Relaxed surfaces of NiCu3 (Cmmm)

Miller indices refer to the conventional cell with roughly a = 2.6 Å, b = 4.1 Å, c = 8.2 Å. A slab's termination, or an adsorbate's site, needn't be the most stable one. Unless it was free, the lattice is the bulk crystal's, which may come from another functional.

A (001) slab with CO2H added as an adsorbate (CCu42HNi14O2), relaxed in r2SCAN with the first 28 atoms held:
60
Lattice="-4.4371 4.459 0 -6.3299 -2.2295 0 0 0 28.488" pbc="T T F"
Cu -5.607 -1.115 5.842
Cu -3.165 -1.115 5.842
Cu -9.047 1.115 5.842
Cu -6.605 1.115 5.842
Cu -4.162 1.115 5.842
Cu -1.72 1.115 5.842
Cu -5.16 3.344 5.842
Ni -7.327 0 7.847
Ni -4.885 0 7.847
Ni -2.442 0 7.847
Ni 0 0 7.847
Ni -8.325 2.229 7.847
Ni -5.882 2.229 7.847
Ni -3.44 2.229 7.847
Cu -5.607 -1.115 9.874
Cu -3.165 -1.115 9.874
Cu -9.047 1.115 9.874
Cu -6.605 1.115 9.874
Cu -4.162 1.115 9.874
Cu -1.72 1.115 9.874
Cu -5.16 3.344 9.874
Cu -7.327 0 11.954
Cu -4.885 0 11.954
Cu -2.442 0 11.954
Cu 0 0 11.954
Cu -8.325 2.229 11.954
Cu -5.882 2.229 11.954
Cu -3.44 2.229 11.954
Cu -5.216 -1.364 14.026
Cu -8.662 0.859 14.025
Cu -6.216 0.866 14.033
Cu -3.774 0.863 14.027
Cu -1.327 0.862 14.024
Cu -7.21 3.092 14.02
Cu -4.77 3.093 14.03
Ni -6.352 -2.2 16.043
Ni -7.36 0.016 16.036
Ni -4.922 0.018 16.046
Ni -2.468 0.019 16.029
Ni -8.343 2.246 16.027
Ni -3.477 2.238 16.049
Ni -5.906 2.263 16.051
Cu -3.625 -0.817 18.017
Cu -9.505 1.42 18.02
Cu -7.059 1.407 18.04
Cu -2.185 1.41 18.042
Cu -6.087 -0.805 18.099
Cu -4.657 1.398 18.075
Cu -5.606 3.68 18.072
Cu -4.754 -1.664 20.028
Cu -8.22 0.576 20.025
Cu -3.332 0.562 20.035
Cu -6.769 2.807 20.038
Cu -4.306 2.805 20.044
Cu -5.764 0.594 20.219
Cu -0.897 0.558 20.219
O -5.889 0.414 22.191
O -0.768 0.737 22.19
C -6.49 -0.541 22.744
H -6.484 -0.546 23.845

A (001) slab with CO2H added as an adsorbate (CCu42HNi14O2), relaxed in r2SCAN with the first 28 atoms held:
60
Lattice="-4.4371 4.459 0 -6.3299 -2.2295 0 0 0 28.488" pbc="T T F"
Cu -7.327 0 5.843
Cu -4.885 0 5.843
Cu -2.442 0 5.843
Cu 0 0 5.843
Cu -8.325 2.229 5.843
Cu -5.882 2.229 5.843
Cu -3.44 2.229 5.843
Cu -5.607 -1.115 7.903
Cu -3.165 -1.115 7.903
Cu -9.047 1.115 7.903
Cu -6.605 1.115 7.903
Cu -4.162 1.115 7.903
Cu -1.72 1.115 7.903
Cu -5.16 3.344 7.903
Ni -7.327 0 9.927
Ni -4.885 0 9.927
Ni -2.442 0 9.927
Ni 0 0 9.927
Ni -8.325 2.229 9.927
Ni -5.882 2.229 9.927
Ni -3.44 2.229 9.927
Cu -5.607 -1.115 11.954
Cu -3.165 -1.115 11.954
Cu -9.047 1.115 11.954
Cu -6.605 1.115 11.954
Cu -4.162 1.115 11.954
Cu -1.72 1.115 11.954
Cu -5.16 3.344 11.954
Cu -7.731 0.258 14.023
Cu -5.287 0.261 14.021
Cu -2.846 0.26 14.025
Cu -0.403 0.258 14.027
Cu -8.727 2.489 14.027
Cu -6.284 2.492 14.025
Cu -3.842 2.49 14.024
Cu -5.592 -1.121 16.091
Cu -9.027 1.11 16.095
Cu -6.595 1.103 16.08
Cu -4.15 1.092 16.091
Cu -1.705 1.094 16.098
Cu -7.585 3.333 16.095
Cu -5.135 3.333 16.1
Ni -6.885 -0.276 18.103
Ni -4.471 -0.316 18.139
Ni -2.042 -0.317 18.129
Ni -5.445 1.927 18.08
Ni -10.327 1.987 18.119
Ni -7.874 1.972 18.12
Ni -3.004 1.951 18.071
Cu -9.003 1.053 20.051
Cu -6.547 1.09 20.063
Cu -4.102 1.119 20.053
Cu -1.684 1.087 20.056
Cu -5.111 3.302 20.055
Cu -5.592 -1.164 20.217
Cu -7.548 3.328 20.221
O -5.482 -1.178 22.189
O -7.666 3.308 22.192
C -4.356 -1.167 22.749
H -4.358 -1.173 23.849

A (001) slab with CO2H added as an adsorbate (CCu42HNi14O2), relaxed in r2SCAN with the first 28 atoms held:
60
Lattice="-4.4371 4.459 0 -6.3299 -2.2295 0 0 0 28.488" pbc="T T F"
Cu -7.327 0 5.843
Cu -4.885 0 5.843
Cu -2.442 0 5.843
Cu 0 0 5.843
Cu -8.325 2.229 5.843
Cu -5.882 2.229 5.843
Cu -3.44 2.229 5.843
Cu -5.607 -1.115 7.903
Cu -3.165 -1.115 7.903
Cu -9.047 1.115 7.903
Cu -6.605 1.115 7.903
Cu -4.162 1.115 7.903
Cu -1.72 1.115 7.903
Cu -5.16 3.344 7.903
Ni -7.327 0 9.927
Ni -4.885 0 9.927
Ni -2.442 0 9.927
Ni 0 0 9.927
Ni -8.325 2.229 9.927
Ni -5.882 2.229 9.927
Ni -3.44 2.229 9.927
Cu -5.607 -1.115 11.954
Cu -3.165 -1.115 11.954
Cu -9.047 1.115 11.954
Cu -6.605 1.115 11.954
Cu -4.162 1.115 11.954
Cu -1.72 1.115 11.954
Cu -5.16 3.344 11.954
Cu -7.743 0.271 14.018
Cu -5.299 0.269 14.025
Cu -2.861 0.266 14.021
Cu -0.416 0.271 14.02
Cu -8.741 2.499 14.023
Cu -6.297 2.497 14.02
Cu -3.859 2.499 14.025
Cu -6.446 -0.568 16.086
Cu -4.001 -0.588 16.099
Cu -4.99 1.645 16.107
Cu -9.884 1.662 16.091
Cu -7.44 1.654 16.084
Cu -2.554 1.661 16.076
Cu -5.989 3.887 16.082
Ni -5.316 0.221 18.127
Ni -7.752 0.274 18.115
Ni -2.862 0.287 18.074
Ni -0.396 0.298 18.116
Ni -8.752 2.466 18.142
Ni -6.297 2.498 18.074
Ni -3.833 2.534 18.117
Cu -3.145 -1.074 20.049
Cu -4.164 1.119 20.06
Cu -1.733 1.081 20.057
Cu -6.601 1.163 20.053
Cu -5.179 3.322 20.052
Cu -5.61 -1.085 20.206
Cu -9.048 1.084 20.208
O -5.561 -1.199 22.174
O -9.114 1.188 22.177
C -9.557 2.225 22.733
H -9.564 2.223 23.833

A (001) slab with O added as an adsorbate (Cu12Ni4O), relaxed in RPBE with the first 8 atoms held:
17
Lattice="5.0166 0 0 -2.1051 4.5536 0 0 0 20.4596" pbc="T T F"
Cu 0.728 1.138 5.839
Cu 3.236 1.138 5.839
Cu -0.325 3.415 5.839
Cu 2.184 3.415 5.839
Ni 0 0 7.906
Ni 2.508 0 7.906
Ni -1.053 2.277 7.906
Ni 1.456 2.277 7.906
Cu 3.717 0.847 9.945
Cu 0.142 3.101 9.945
Cu 1.201 0.836 9.951
Cu 2.654 3.114 10.06
Cu 2.508 0 11.954
Cu 1.511 2.316 12.175
Cu 3.955 2.282 12.155
Cu 2.899 4.487 12.175
O 0.23 1.456 13.277

A (001) slab with CO added as an adsorbate (CCu42Ni14O), relaxed in r2SCAN with the first 28 atoms held:
58
Lattice="-4.4371 4.459 0 -6.3299 -2.2295 0 0 0 28.488" pbc="T T F"
Cu -7.327 0 5.843
Cu -4.885 0 5.843
Cu -2.442 0 5.843
Cu 0 0 5.843
Cu -8.325 2.229 5.843
Cu -5.882 2.229 5.843
Cu -3.44 2.229 5.843
Cu -5.607 -1.115 7.903
Cu -3.165 -1.115 7.903
Cu -9.047 1.115 7.903
Cu -6.605 1.115 7.903
Cu -4.162 1.115 7.903
Cu -1.72 1.115 7.903
Cu -5.16 3.344 7.903
Ni -7.327 0 9.927
Ni -4.885 0 9.927
Ni -2.442 0 9.927
Ni 0 0 9.927
Ni -8.325 2.229 9.927
Ni -5.882 2.229 9.927
Ni -3.44 2.229 9.927
Cu -5.607 -1.115 11.954
Cu -3.165 -1.115 11.954
Cu -9.047 1.115 11.954
Cu -6.605 1.115 11.954
Cu -4.162 1.115 11.954
Cu -1.72 1.115 11.954
Cu -5.16 3.344 11.954
Cu -7.72 0.251 14.026
Cu -5.276 0.256 14.029
Cu -2.837 0.256 14.024
Cu -0.393 0.255 14.025
Cu -8.718 2.482 14.025
Cu -6.276 2.484 14.021
Cu -3.834 2.484 14.024
Cu -5.598 -1.126 16.095
Cu -9.034 1.098 16.095
Cu -6.596 1.107 16.092
Cu -4.151 1.115 16.106
Cu -1.717 1.101 16.105
Cu -7.589 3.343 16.09
Cu -5.149 3.336 16.091
Ni -7.733 0.26 18.124
Ni -5.309 0.258 18.106
Ni -2.881 0.254 18.135
Ni -0.415 0.272 18.107
Ni -8.732 2.494 18.091
Ni -6.295 2.496 18.102
Ni -3.845 2.522 18.126
Cu -7.43 1.65 20.078
Cu -4.992 1.676 20.082
Cu -2.561 1.659 20.101
Cu -6.021 3.879 20.083
Cu -6.454 -0.575 20.161
Cu -4.02 -0.574 20.161
Cu -9.893 1.661 20.158
C -5.258 -1.343 21.581
O -5.221 -1.375 22.744

A (001) slab with CO added as an adsorbate (CCu42Ni14O), relaxed in r2SCAN with the first 28 atoms held:
58
Lattice="-4.4371 4.459 0 -6.3299 -2.2295 0 0 0 28.488" pbc="T T F"
Cu -7.327 0 5.843
Cu -4.885 0 5.843
Cu -2.442 0 5.843
Cu 0 0 5.843
Cu -8.325 2.229 5.843
Cu -5.882 2.229 5.843
Cu -3.44 2.229 5.843
Cu -5.607 -1.115 7.903
Cu -3.165 -1.115 7.903
Cu -9.047 1.115 7.903
Cu -6.605 1.115 7.903
Cu -4.162 1.115 7.903
Cu -1.72 1.115 7.903
Cu -5.16 3.344 7.903
Ni -7.327 0 9.927
Ni -4.885 0 9.927
Ni -2.442 0 9.927
Ni 0 0 9.927
Ni -8.325 2.229 9.927
Ni -5.882 2.229 9.927
Ni -3.44 2.229 9.927
Cu -5.607 -1.115 11.954
Cu -3.165 -1.115 11.954
Cu -9.047 1.115 11.954
Cu -6.605 1.115 11.954
Cu -4.162 1.115 11.954
Cu -1.72 1.115 11.954
Cu -5.16 3.344 11.954
Cu -6.928 -0.257 14.026
Cu -4.486 -0.257 14.024
Cu -2.043 -0.255 14.022
Cu -10.368 1.97 14.024
Cu -7.927 1.971 14.025
Cu -5.483 1.975 14.026
Cu -3.04 1.974 14.025
Cu -5.615 -1.117 16.084
Cu -3.162 -1.112 16.087
Cu -9.046 1.115 16.105
Cu -6.605 1.121 16.099
Cu -4.159 1.128 16.089
Cu -1.719 1.119 16.102
Cu -5.159 3.35 16.11
Ni -6.894 -0.257 18.119
Ni -4.463 -0.274 18.061
Ni -2.031 -0.281 18.12
Ni -5.457 1.94 18.127
Ni -3.023 1.944 18.125
Ni -10.33 1.981 18.123
Ni -7.896 1.973 18.121
Cu -4.758 -1.655 20.15
Cu -8.197 0.575 20.094
Cu -3.324 0.566 20.146
Cu -0.895 0.568 20.086
Cu -6.733 2.786 20.102
Cu -4.298 2.828 20.093
Cu -5.756 0.565 20.155
C -4.567 -0.184 21.574
O -4.528 -0.222 22.737

A (001) slab with CO added as an adsorbate (CCu42Ni14O), relaxed in r2SCAN with the first 28 atoms held:
58
Lattice="-4.4371 4.459 0 -6.3299 -2.2295 0 0 0 28.488" pbc="T T F"
Cu -5.607 -1.115 5.842
Cu -3.165 -1.115 5.842
Cu -9.047 1.115 5.842
Cu -6.605 1.115 5.842
Cu -4.162 1.115 5.842
Cu -1.72 1.115 5.842
Cu -5.16 3.344 5.842
Ni -7.327 0 7.847
Ni -4.885 0 7.847
Ni -2.442 0 7.847
Ni 0 0 7.847
Ni -8.325 2.229 7.847
Ni -5.882 2.229 7.847
Ni -3.44 2.229 7.847
Cu -5.607 -1.115 9.874
Cu -3.165 -1.115 9.874
Cu -9.047 1.115 9.874
Cu -6.605 1.115 9.874
Cu -4.162 1.115 9.874
Cu -1.72 1.115 9.874
Cu -5.16 3.344 9.874
Cu -7.327 0 11.954
Cu -4.885 0 11.954
Cu -2.442 0 11.954
Cu 0 0 11.954
Cu -8.325 2.229 11.954
Cu -5.882 2.229 11.954
Cu -3.44 2.229 11.954
Cu -5.217 -1.368 14.029
Cu -8.66 0.859 14.028
Cu -6.215 0.865 14.03
Cu -3.77 0.864 14.026
Cu -1.328 0.861 14.027
Cu -7.214 3.092 14.023
Cu -4.77 3.089 14.026
Ni -7.317 -0.008 16.043
Ni -4.868 -0.004 16.043
Ni -2.43 -0.009 16.046
Ni -8.309 2.215 16.045
Ni -4.427 4.445 16.043
Ni -5.866 2.226 16.054
Ni -3.427 2.217 16.06
Cu -5.197 -1.382 18.048
Cu -8.634 0.843 18.079
Cu -6.209 0.841 18.067
Cu -3.78 0.841 18.081
Cu -1.311 0.863 18.064
Cu -7.193 3.081 18.052
Cu -4.742 3.108 18.079
Cu -2.456 -0.013 20.089
Cu -8.3 2.218 20.085
Cu -5.859 2.248 20.095
Cu -3.43 2.224 20.108
Cu -7.326 -0.003 20.189
Cu -4.881 0.001 20.181
Cu -4.438 4.448 20.184
C -6.132 -0.77 21.598
O -6.083 -0.804 22.761
